Relaxed crystal structures

Sr2Mg3O5 (Pmmn), relaxed in r2SCAN:
{"group": "Pmmn", "origin": 2, "cell": {"a": 3.394, "b": 4.093, "c": 18.285}, "sites": [["Sr", "2a", 0.25, 0.25, 0.0692], ["Sr", "2a", 0.25, 0.25, 0.6444], ["Mg", "2a", 0.25, 0.25, 0.2462], ["Mg", "2a", 0.25, 0.25, 0.4653], ["Mg", "2a", 0.25, 0.25, 0.8239], ["O", "2a", 0.25, 0.25, 0.3557], ["O", "2a", 0.25, 0.25, 0.9346], ["O", "2b", 0.25, 0.75, 0.2386], ["O", "2b", 0.25, 0.75, 0.4726], ["O", "2b", 0.25, 0.75, 0.8159]]}

Sr2Mg3O5 (Immm), relaxed in r2SCAN:
{"group": "Immm", "cell": {"a": 3.284, "b": 4.055, "c": 18.837}, "sites": [["Mg", "2a", 0, 0, 0], ["O", "2d", 0, 0.5, 0], ["Mg", "4i", 0.5, 0.5, 0.0765], ["O", "4j", 0.5, 0, 0.0742], ["O", "4i", 0.5, 0.5, 0.1843], ["Sr", "4i", 0, 0, 0.1825]]}

Sr2Mg3O5 (C2/m), relaxed in r2SCAN:
{"group": "C2/m", "cell": {"a": 11.251, "b": 3.315, "c": 8.105, "beta": 124.78}, "sites": [["Mg", "2a", 0, 0, 0], ["Mg", "4i", 0.612, 0, 0.373], ["Sr", "4i", 0.1744, 0, 0.7656], ["O", "2d", 0, 0.5, 0.5], ["O", "4i", 0.5831, 0, 0.9134], ["O", "4i", 0.1837, 0, 0.3183]]}

Sr2MgZn2O5 (C2/m), relaxed in r2SCAN:
{"group": "C2/m", "cell": {"a": 11.156, "b": 3.294, "c": 8.003, "beta": 120.9}, "sites": [["Mg", "2a", 0, 0, 0], ["Zn", "4i", 0.5907, 0, 0.3443], ["Sr", "4i", 0.1788, 0, 0.7585], ["O", "2d", 0, 0.5, 0.5], ["O", "4i", 0.5933, 0, 0.9227], ["O", "4i", 0.1671, 0, 0.2989]]}

Sr2Mg3O5 (C2/m), relaxed in r2SCAN:
{"group": "C2/m", "cell": {"a": 11.371, "b": 3.392, "c": 26.478, "beta": 95.96}, "sites": [["Sr", "2a", 0, 0, 0], ["Sr", "2c", 0, 0, 0.5], ["Sr", "4i", 0.2876, 0, 0.0662], ["Sr", "4i", 0.1947, 0, 0.2087], ["Sr", "4i", 0.0976, 0, 0.3542], ["Mg", "4i", 0.5733, 0, 0.1062], ["Mg", "4i", 0.4753, 0, 0.2536], ["Mg", "4i", 0.3776, 0, 0.3995], ["Mg", "4i", 0.28, 0, 0.5452], ["Mg", "4i", 0.1821, 0, 0.691], ["Mg", "4i", 0.0842, 0, 0.8366], ["O", "4i", 0.974, 0, 0.0913], ["O", "4i", 0.8789, 0, 0.2382], ["O", "4i", 0.7801, 0, 0.3837], ["O", "4i", 0.6826, 0, 0.5295], ["O", "4i", 0.5848, 0, 0.6752], ["O", "4i", 0.4879, 0, 0.8217], ["O", "4i", 0.7429, 0, 0.1371], ["O", "4i", 0.6466, 0, 0.2813], ["O", "4i", 0.5488, 0, 0.4271], ["O", "4i", 0.646, 0, 0.03]]}

Sr2Mg3O5 (P-1), relaxed in r2SCAN:
{"group": "P-1", "cell": {"a": 5.153, "b": 7.379, "c": 27.005, "alpha": 93.92, "beta": 90.1, "gamma": 88.5}, "sites": [["Mg", "2i", 0.25, 0.0071, 0.0283], ["Mg", "2i", 0.5845, 0.3407, 0.028], ["Mg", "2i", 0.9154, 0.6734, 0.028], ["O", "2i", 0.25, 0.5071, 0.0283], ["O", "2i", 0.5815, 0.8394, 0.0274], ["O", "2i", 0.9185, 0.1744, 0.0274], ["Mg", "2i", 0.75, 0.0198, 0.0789], ["Mg", "2i", 0.0888, 0.3547, 0.0834], ["Mg", "2i", 0.4111, 0.687, 0.0834], ["O", "2i", 0.7499, 0.5209, 0.0834], ["O", "2i", 0.0782, 0.854, 0.082], ["O", "2i", 0.4217, 0.187, 0.082], ["Mg", "2i", 0.2499, 0.0348, 0.1389], ["Mg", "2i", 0.5964, 0.3765, 0.1409], ["Mg", "2i", 0.9033, 0.694, 0.1409], ["O", "2i", 0.2499, 0.5355, 0.142], ["O", "2i", 0.5667, 0.8606, 0.1379], ["O", "2i", 0.9331, 0.2084, 0.1378], ["Mg", "2i", 0.7499, 0.0447, 0.1786], ["Mg", "2i", 0.1276, 0.368, 0.1958], ["Mg", "2i", 0.3719, 0.7301, 0.1958], ["O", "2i", 0.7499, 0.5491, 0.1963], ["O", "2i", 0.0458, 0.8897, 0.1887], ["O", "2i", 0.4539, 0.2048, 0.1887], ["Sr", "2i", 0.6722, 0.348, 0.2688], ["Sr", "2i", 0.8271, 0.7869, 0.2688], ["O", "2i", 0.1457, 0.3517, 0.2684], ["O", "2i", 0.3538, 0.7824, 0.2683], ["Sr", "2i", 0.2499, 0.0808, 0.3232], ["Sr", "2i", 0.2497, 0.5841, 0.3359], ["O", "2i", 0.7499, 0.0814, 0.326], ["O", "2i", 0.7497, 0.5849, 0.3378], ["Sr", "2i", 0.7578, 0.3448, 0.399], ["Sr", "2i", 0.7422, 0.8545, 0.3995], ["O", "2i", 0.2617, 0.3427, 0.3979], ["O", "2i", 0.2381, 0.8561, 0.3981], ["Sr", "2i", 0.2494, 0.1163, 0.4652], ["Sr", "2i", 0.2506, 0.6166, 0.4666], ["O", "2i", 0.7489, 0.1182, 0.4671], ["O", "2i", 0.7511, 0.6151, 0.4665]]}

Sr2Mg3O5 (Pmmm), relaxed in r2SCAN:
{"group": "Pmmm", "cell": {"a": 3.388, "b": 4.092, "c": 73.412}, "sites": [["Sr", "1a", 0, 0, 0], ["O", "1f", 0.5, 0.5, 0], ["Sr", "2t", 0.5, 0.5, 0.0343], ["O", "2q", 0, 0, 0.0345], ["Sr", "2q", 0, 0, 0.0687], ["O", "2t", 0.5, 0.5, 0.068], ["Mg", "2t", 0.5, 0.5, 0.0955], ["O", "2s", 0.5, 0, 0.0974], ["Sr", "2t", 0.5, 0.5, 0.1402], ["O", "2q", 0, 0, 0.1402], ["Mg", "2q", 0, 0, 0.113], ["Mg", "2q", 0, 0, 0.1676], ["O", "2r", 0, 0.5, 0.1111], ["O", "2r", 0, 0.5, 0.1694], ["Sr", "2q", 0, 0, 0.2122], ["O", "2t", 0.5, 0.5, 0.2122], ["Mg", "2t", 0.5, 0.5, 0.1849], ["Mg", "2t", 0.5, 0.5, 0.2395], ["O", "2s", 0.5, 0, 0.1831], ["O", "2s", 0.5, 0, 0.2413], ["Sr", "2t", 0.5, 0.5, 0.2841], ["O", "2q", 0, 0, 0.2841], ["Mg", "2q", 0, 0, 0.2568], ["Mg", "2q", 0, 0, 0.3115], ["O", "2r", 0, 0.5, 0.255], ["O", "2r", 0, 0.5, 0.3133], ["Sr", "2q", 0, 0, 0.3561], ["O", "2t", 0.5, 0.5, 0.3561], ["Mg", "2t", 0.5, 0.5, 0.3288], ["Mg", "2t", 0.5, 0.5, 0.3834], ["O", "2s", 0.5, 0, 0.327], ["O", "2s", 0.5, 0, 0.3852], ["Sr", "2t", 0.5, 0.5, 0.428], ["O", "2q", 0, 0, 0.428], ["Mg", "2q", 0, 0, 0.4007], ["Mg", "2q", 0, 0, 0.4554], ["O", "2r", 0, 0.5, 0.3989], ["O", "2r", 0, 0.5, 0.4572], ["Sr", "1c", 0, 0, 0.5], ["O", "1h", 0.5, 0.5, 0.5], ["Mg", "2t", 0.5, 0.5, 0.4727], ["O", "2s", 0.5, 0, 0.4709]]}

Sr2Mg3O5 (C2/m), relaxed in r2SCAN:
{"group": "C2/m", "cell": {"a": 11.336, "b": 3.395, "c": 13.181, "beta": 95.87}, "sites": [["Sr", "4i", 0.643, 0, 0.0752], ["Sr", "4i", 0.5485, 0, 0.3542], ["Mg", "4i", 0.9267, 0, 0.1448], ["Mg", "4i", 0.8286, 0, 0.4442], ["Mg", "4i", 0.7297, 0, 0.7368], ["O", "2a", 0, 0, 0], ["O", "2c", 0, 0, 0.5], ["O", "4i", 0.0964, 0, 0.213], ["O", "4i", 0.3268, 0, 0.1141], ["O", "4i", 0.2336, 0, 0.4134], ["O", "4i", 0.1352, 0, 0.7087]]}

Sr2Mg3O5 (C2/m), relaxed in r2SCAN:
{"group": "C2/m", "cell": {"a": 10.737, "b": 3.267, "c": 8.245, "beta": 119.53}, "sites": [["Mg", "2a", 0, 0, 0], ["Mg", "4i", 0.2159, 0, 0.829], ["Sr", "4i", 0.4014, 0, 0.6102], ["O", "4i", 0.6077, 0, 0.9134], ["O", "4i", 0.8014, 0, 0.7468], ["O", "2c", 0, 0, 0.5]]}

Sr2Mg3O5 (C2/m), relaxed in r2SCAN:
{"group": "C2/m", "cell": {"a": 10.929, "b": 3.971, "c": 11.832, "beta": 88.71}, "sites": [["Sr", "4i", 0.3802, 0, 0.0859], ["Sr", "4i", 0.4554, 0, 0.3679], ["Mg", "4i", 0.0899, 0, 0.151], ["Mg", "4i", 0.7473, 0, 0.2674], ["Mg", "4i", 0.1741, 0, 0.4427], ["O", "2a", 0, 0, 0], ["O", "2c", 0, 0, 0.5], ["O", "4i", 0.9296, 0, 0.2356], ["O", "4i", 0.6486, 0, 0.1233], ["O", "4i", 0.2275, 0, 0.2747], ["O", "4i", 0.6891, 0, 0.4385]]}

Sr2Mg3O5 (Cmcm), relaxed in r2SCAN:
{"group": "Cmcm", "cell": {"a": 3.442, "b": 37.082, "c": 4.063}, "sites": [["Sr", "4c", 0, 0.112, 0.25], ["Sr", "4c", 0, 0.3199, 0.25], ["Mg", "4c", 0, 0.026, 0.25], ["Mg", "4c", 0, 0.4419, 0.25], ["Mg", "4c", 0, 0.2327, 0.25], ["O", "4c", 0, 0.9716, 0.25], ["O", "4c", 0, 0.5556, 0.25], ["O", "4c", 0, 0.3865, 0.25], ["O", "4c", 0, 0.1781, 0.25], ["O", "4c", 0, 0.7629, 0.25]]}

Sr2Mg3O5 (Cmcm), relaxed in r2SCAN:
{"group": "Cmcm", "cell": {"a": 3.417, "b": 73.67, "c": 4.078}, "sites": [["Sr", "4c", 0, 0.0565, 0.25], ["Sr", "4c", 0, 0.4093, 0.25], ["Sr", "4c", 0, 0.1618, 0.25], ["Sr", "4c", 0, 0.2672, 0.25], ["Mg", "4c", 0, 0.0131, 0.25], ["Mg", "4c", 0, 0.4707, 0.25], ["Mg", "4c", 0, 0.1173, 0.25], ["Mg", "4c", 0, 0.3654, 0.25], ["Mg", "4c", 0, 0.3111, 0.25], ["Mg", "4c", 0, 0.2063, 0.25], ["O", "4c", 0, 0.9857, 0.25], ["O", "4c", 0, 0.5281, 0.25], ["O", "4c", 0, 0.4428, 0.25], ["O", "4c", 0, 0.0898, 0.25], ["O", "4c", 0, 0.8807, 0.25], ["O", "4c", 0, 0.6326, 0.25], ["O", "4c", 0, 0.3382, 0.25], ["O", "4c", 0, 0.6909, 0.25], ["O", "4c", 0, 0.7958, 0.25], ["O", "4c", 0, 0.2338, 0.25]]}

Sr2Mg3O5 (Cmcm), relaxed in r2SCAN:
{"group": "Cmcm", "cell": {"a": 3.536, "b": 153.172, "c": 4.011}, "sites": [["Mg", "4c", 0, 0.0066, 0.25], ["Mg", "4c", 0, 0.4868, 0.25], ["Mg", "4c", 0, 0.5265, 0.25], ["Mg", "4c", 0, 0.9669, 0.25], ["Mg", "4c", 0, 0.0464, 0.25], ["Mg", "4c", 0, 0.447, 0.25], ["Mg", "4c", 0, 0.5662, 0.25], ["Mg", "4c", 0, 0.9271, 0.25], ["Mg", "4c", 0, 0.0861, 0.25], ["Mg", "4c", 0, 0.4072, 0.25], ["Mg", "4c", 0, 0.6057, 0.25], ["Mg", "4c", 0, 0.8868, 0.25], ["O", "4c", 0, 0.9934, 0.25], ["O", "4c", 0, 0.5132, 0.25], ["O", "4c", 0, 0.4735, 0.25], ["O", "4c", 0, 0.0331, 0.25], ["O", "4c", 0, 0.9536, 0.25], ["O", "4c", 0, 0.553, 0.25], ["O", "4c", 0, 0.4337, 0.25], ["O", "4c", 0, 0.0728, 0.25], ["O", "4c", 0, 0.9138, 0.25], ["O", "4c", 0, 0.5926, 0.25], ["O", "4c", 0, 0.3938, 0.25], ["O", "4c", 0, 0.1126, 0.25], ["Sr", "4c", 0, 0.6264, 0.25], ["Sr", "4c", 0, 0.8572, 0.25], ["Sr", "4c", 0, 0.6593, 0.25], ["Sr", "4c", 0, 0.8242, 0.25], ["Sr", "4c", 0, 0.6923, 0.25], ["Sr", "4c", 0, 0.7912, 0.25], ["Sr", "4c", 0, 0.7253, 0.25], ["Sr", "4c", 0, 0.7582, 0.25], ["O", "4c", 0, 0.8733, 0.25], ["O", "4c", 0, 0.6427, 0.25], ["O", "4c", 0, 0.8407, 0.25], ["O", "4c", 0, 0.6758, 0.25], ["O", "4c", 0, 0.8077, 0.25], ["O", "4c", 0, 0.7088, 0.25], ["O", "4c", 0, 0.7747, 0.25], ["O", "4c", 0, 0.7418, 0.25]]}

Sr2Mg3O5 (Pmmn), relaxed in r2SCAN:
{"group": "Pmmn", "origin": 2, "cell": {"a": 3.449, "b": 4.061, "c": 37.039}, "sites": [["Sr", "2a", 0.25, 0.25, 0.0699], ["Sr", "2a", 0.25, 0.25, 0.2782], ["Sr", "2a", 0.25, 0.25, 0.6537], ["Sr", "2a", 0.25, 0.25, 0.8617], ["Mg", "2a", 0.25, 0.25, 0.1909], ["Mg", "2a", 0.25, 0.25, 0.4004], ["Mg", "2a", 0.25, 0.25, 0.5678], ["Mg", "2a", 0.25, 0.25, 0.7745], ["Mg", "2a", 0.25, 0.25, 0.9826], ["Mg", "2b", 0.25, 0.75, 0.5146], ["O", "2a", 0.25, 0.25, 0.1362], ["O", "2a", 0.25, 0.25, 0.3448], ["O", "2a", 0.25, 0.25, 0.5138], ["O", "2a", 0.25, 0.25, 0.7199], ["O", "2a", 0.25, 0.25, 0.928], ["O", "2b", 0.25, 0.75, 0.1954], ["O", "2b", 0.25, 0.75, 0.4027], ["O", "2b", 0.25, 0.75, 0.5698], ["O", "2b", 0.25, 0.75, 0.779], ["O", "2b", 0.25, 0.75, 0.9872]]}

Sr2Mg3O5 (Pmmn), relaxed in r2SCAN:
{"group": "Pmmn", "origin": 2, "cell": {"a": 3.454, "b": 4.061, "c": 74.004}, "sites": [["Sr", "2a", 0.25, 0.25, 0.0349], ["Sr", "2a", 0.25, 0.25, 0.1391], ["Sr", "2a", 0.25, 0.25, 0.2433], ["Sr", "2a", 0.25, 0.25, 0.3475], ["Sr", "2a", 0.25, 0.25, 0.9308], ["Sr", "2a", 0.25, 0.25, 0.8266], ["Sr", "2a", 0.25, 0.25, 0.7225], ["Sr", "2a", 0.25, 0.25, 0.6185], ["Mg", "2a", 0.25, 0.25, 0.9913], ["Mg", "2a", 0.25, 0.25, 0.0955], ["Mg", "2a", 0.25, 0.25, 0.1996], ["Mg", "2a", 0.25, 0.25, 0.3038], ["Mg", "2a", 0.25, 0.25, 0.8872], ["Mg", "2a", 0.25, 0.25, 0.783], ["Mg", "2a", 0.25, 0.25, 0.6789], ["Mg", "2a", 0.25, 0.25, 0.4086], ["Mg", "2a", 0.25, 0.25, 0.5755], ["Mg", "2a", 0.25, 0.25, 0.4929], ["Mg", "2b", 0.25, 0.75, 0.5488], ["Mg", "2b", 0.25, 0.75, 0.4656], ["O", "2b", 0.25, 0.75, 0.9936], ["O", "2b", 0.25, 0.75, 0.0978], ["O", "2b", 0.25, 0.75, 0.2019], ["O", "2b", 0.25, 0.75, 0.3061], ["O", "2b", 0.25, 0.75, 0.8895], ["O", "2b", 0.25, 0.75, 0.7853], ["O", "2b", 0.25, 0.75, 0.6811], ["O", "2b", 0.25, 0.75, 0.4098], ["O", "2b", 0.25, 0.75, 0.5764], ["O", "2b", 0.25, 0.75, 0.4929], ["O", "2a", 0.25, 0.25, 0.5485], ["O", "2a", 0.25, 0.25, 0.4655], ["O", "2a", 0.25, 0.25, 0.964], ["O", "2a", 0.25, 0.25, 0.0681], ["O", "2a", 0.25, 0.25, 0.1723], ["O", "2a", 0.25, 0.25, 0.2765], ["O", "2a", 0.25, 0.25, 0.3808], ["O", "2a", 0.25, 0.25, 0.8598], ["O", "2a", 0.25, 0.25, 0.7557], ["O", "2a", 0.25, 0.25, 0.6515]]}
